Relaxed structures from a DFT study of the aqueous equilibrium [Zn(C2H8N2)(H2O)4]²⁺ + C2H8N2 ⇌ [Zn(C2H8N2)2(H2O)2]²⁺ + 2 H2O; ligand, in any protonation state: ethylenediamine

They can include metastable forms and fragments. Learned potentials proposed many of the starting structures.

A dissolved species (4 C, 16 H, 4 N and 1 Zn atoms, charge +2, singlet), relaxed in B3LYP-D4 in a continuum of water:
25
pbc="F F F"
Zn 0.008 -0.003 0.001
N -0.607 -0.139 1.96
C -1.286 -1.454 2.074
C -0.523 -2.496 1.262
N -0.367 -2.022 -0.137
H -1.23 0.619 2.25
H 0.203 -0.099 2.587
H -2.305 -1.339 1.676
H -1.361 -1.777 3.123
H -1.048 -3.462 1.301
H 0.484 -2.635 1.681
H -1.229 -2.184 -0.667
H 0.367 -2.545 -0.619
N -0.839 1.346 -1.303
C 0.287 1.878 -2.113
C 1.51 2.077 -1.223
N 1.826 0.809 -0.519
H -1.56 0.941 -1.905
H -1.292 2.103 -0.782
H 0.511 1.14 -2.898
H 0.017 2.827 -2.6
H 2.362 2.424 -1.827
H 1.297 2.84 -0.459
H 2.444 0.98 0.278
H 2.331 0.171 -1.142

A dissolved species (4 C, 20 H, 4 N, 2 O and 1 Zn atoms, charge +2, singlet), relaxed in B3LYP-D4 in a continuum of water:
31
pbc="F F F"
Zn 0.099 -0.376 0.157
N 0.874 -1.099 -1.7
C 0.009 -0.555 -2.767
C -1.454 -0.653 -2.346
N -1.649 0.031 -1.051
H 0.853 -2.121 -1.714
H 1.847 -0.829 -1.852
H 0.283 0.501 -2.917
H 0.158 -1.079 -3.725
H -1.731 -1.71 -2.217
H -2.097 -0.233 -3.136
H -2.523 -0.266 -0.614
H -1.729 1.041 -1.192
N -0.583 0.273 2.078
C 0.166 1.495 2.436
C 0.335 2.375 1.2
N 0.985 1.6 0.125
H -0.471 -0.444 2.798
H -1.584 0.474 2.027
H -0.333 2.065 3.235
H 1.155 1.188 2.81
H 0.904 3.28 1.463
H -0.654 2.694 0.836
H 1.991 1.533 0.293
H 0.874 2.067 -0.777
O 1.919 -1.284 1.212
O -0.744 -2.461 0.568
H -0.201 -2.909 1.235
H 2.693 -1.408 0.639
H 2.245 -0.743 1.948
H -1.638 -2.446 0.946

A dissolved species (4 C, 18 H, 4 N, 1 O and 1 Zn atoms, charge +2, singlet), relaxed in B3LYP-D4 in a continuum of water:
28
pbc="F F F"
Zn 0.006 0.284 -0.264
N 1.765 1.121 0.665
C 2.872 0.179 0.401
C 2.365 -1.252 0.545
N 1.196 -1.452 -0.339
H 2.002 2.06 0.338
H 1.604 1.202 1.673
H 3.222 0.35 -0.629
H 3.725 0.343 1.079
H 3.174 -1.963 0.317
H 2.038 -1.429 1.581
H 0.673 -2.288 -0.068
H 1.501 -1.608 -1.304
N -1.345 0.614 1.322
C -2.722 0.418 0.818
C -2.741 -0.742 -0.171
N -1.755 -0.487 -1.241
H -1.237 1.541 1.739
H -1.14 -0.058 2.067
H -3.433 0.23 1.637
H -3.029 1.345 0.309
H -2.452 -1.673 0.341
H -3.758 -0.878 -0.57
H -2.13 0.189 -1.912
H -1.563 -1.339 -1.771
O 0.204 1.723 -1.843
H -0.129 1.472 -2.72
H 1.086 2.097 -1.999

A dissolved species (4 C, 18 H, 4 N, 1 O and 1 Zn atoms, charge +2, singlet), relaxed in B3LYP-D4 in a continuum of water:
28
pbc="F F F"
Zn -0.565 0.379 -0.029
N 2.298 1.215 1.763
C 2.205 -0.172 2.3
C 1.778 -1.204 1.267
N 0.322 -1.196 0.975
H 2.646 1.853 2.487
H 2.963 1.263 0.981
H 3.198 -0.446 2.68
H 1.508 -0.153 3.15
H 2.324 -1.053 0.323
H 2.065 -2.191 1.661
H 0.111 -2.017 0.399
H -0.193 -1.35 1.848
N -0.256 0.187 -2.081
C -1.463 -0.501 -2.599
C -2.706 0.058 -1.915
N -2.56 -0.053 -0.442
H 0.59 -0.336 -2.317
H -0.157 1.108 -2.517
H -1.554 -0.392 -3.691
H -1.36 -1.573 -2.372
H -3.602 -0.471 -2.272
H -2.818 1.125 -2.16
H -3.219 0.567 0.035
H -2.786 -1.003 -0.133
O -0.063 1.987 0.91
H 1.338 1.603 1.413
H -0.046 2.766 0.335

A dissolved species with 12 outer waters (4 C, 44 H, 4 N, 14 O and 1 Zn atoms, charge +2, singlet), relaxed in B3LYP-D4 in a continuum of water:
67
pbc="F F F"
Zn -0.407 0.442 -0.05
N -0.02 -0.885 -1.688
C -1.025 -0.64 -2.74
C -2.374 -0.284 -2.119
N -2.203 0.855 -1.201
H -0.077 -1.85 -1.361
H 0.922 -0.741 -2.065
H -0.674 0.203 -3.353
H -1.14 -1.509 -3.408
H -2.758 -1.139 -1.542
H -3.101 -0.069 -2.919
H -3.026 0.972 -0.608
H -2.088 1.719 -1.744
N -0.856 1.711 1.65
C 0.01 2.903 1.588
C 0.205 3.325 0.135
N 0.732 2.19 -0.642
H -0.75 1.231 2.544
H -1.84 1.981 1.584
H -0.4 3.743 2.17
H 0.984 2.637 2.026
H 0.867 4.205 0.091
H -0.764 3.616 -0.303
H 1.721 2.049 -0.428
H 0.682 2.376 -1.645
O 1.428 -0.436 0.974
O -1.556 -1.131 1.037
H -1.497 -2.027 0.627
H 2.254 -0.122 0.541
H 1.496 -0.161 1.924
H -1.238 -1.236 1.971
O 4.243 -0.793 -4.807
H 4.48 -1.725 -4.674
H 5.095 -0.332 -4.857
O 2.512 0.222 -2.89
H 3.162 -0.144 -3.531
H 2.998 0.338 -2.045
O -3.964 -0.063 1.763
H -4.704 -0.568 1.395
H -3.151 -0.482 1.387
O 3.705 0.427 -0.354
H 4.473 -0.153 -0.237
H 4.016 1.309 -0.094
O -1.55 3.081 -3.22
H -1.461 3.959 -2.823
H -0.628 2.807 -3.43
O 1.326 -3.158 1.1
H 2.174 -3.527 0.81
H 1.416 -2.172 1.029
O -3.401 -0.742 4.388
H -3.494 0.044 4.948
H -3.687 -0.454 3.486
O 1.043 2.294 -3.856
H 1.653 3.027 -4.026
H 1.609 1.558 -3.506
O 1.386 0.217 3.612
H 0.576 -0.331 3.769
H 2.08 -0.191 4.151
O 0.241 -3.847 3.554
H -0.373 -4.58 3.396
H 0.663 -3.673 2.679
O -1.087 -3.569 -0.121
H -1.546 -4.34 0.245
H -0.184 -3.586 0.278
O -0.827 -1.326 3.638
H -0.578 -2.275 3.747
H -1.714 -1.182 4.047

A dissolved species with 12 outer waters (4 C, 40 H, 4 N, 12 O and 1 Zn atoms, charge +2, singlet), relaxed in B3LYP-D4 in a continuum of water:
61
pbc="F F F"
Zn 0.26 -1.702 -0.268
N -0.371 -2.181 1.623
C -1.348 -3.286 1.467
C -0.913 -4.216 0.336
N -0.682 -3.42 -0.893
H -0.803 -1.373 2.083
H 0.417 -2.472 2.207
H -2.322 -2.836 1.223
H -1.461 -3.856 2.401
H -1.679 -4.991 0.176
H 0.03 -4.716 0.601
H -1.581 -3.142 -1.307
H -0.175 -3.964 -1.594
N -0.137 0.086 -1.176
C 1.052 0.371 -2.01
C 2.309 0.036 -1.212
N 2.241 -1.358 -0.706
H -0.986 0.078 -1.741
H -0.263 0.831 -0.484
H 0.993 -0.254 -2.913
H 1.078 1.425 -2.325
H 3.206 0.195 -1.827
H 2.372 0.701 -0.341
H 2.819 -1.457 0.137
H 2.593 -2.017 -1.405
O -1.804 -1.22 -3.806
H -2.351 -1.512 -3.034
H -2.238 -1.599 -4.585
O -3.116 0.049 0.208
H -2.998 0.855 -0.345
H -2.452 0.133 0.922
O 1.241 0.769 3.05
H 1.868 0.068 2.766
H 1.507 1.555 2.517
O 2.172 5.334 2.589
H 1.434 5.559 3.177
H 2.215 6.074 1.962
O -3.188 -1.982 -1.578
H -4.126 -2.19 -1.697
H -3.157 -1.263 -0.892
O -0.782 2.697 0.589
H -1.098 2.035 1.24
H -1.432 2.66 -0.149
O -1.776 1.512 -3.829
H -1.782 0.521 -3.864
H -0.843 1.76 -3.918
O -2.681 2.291 -1.391
H -3.406 2.918 -1.534
H -2.362 2.029 -2.295
O 4.292 1.568 1.345
H 4.711 1.594 0.472
H 3.441 2.055 1.236
O 1.861 2.882 1.347
H 0.977 2.859 0.915
H 1.932 3.768 1.773
O 3.283 -0.886 2.036
H 3.756 -0.051 1.789
H 3.864 -1.333 2.669
O -1.35 0.596 2.393
H -1.869 0.798 3.186
H -0.394 0.62 2.681
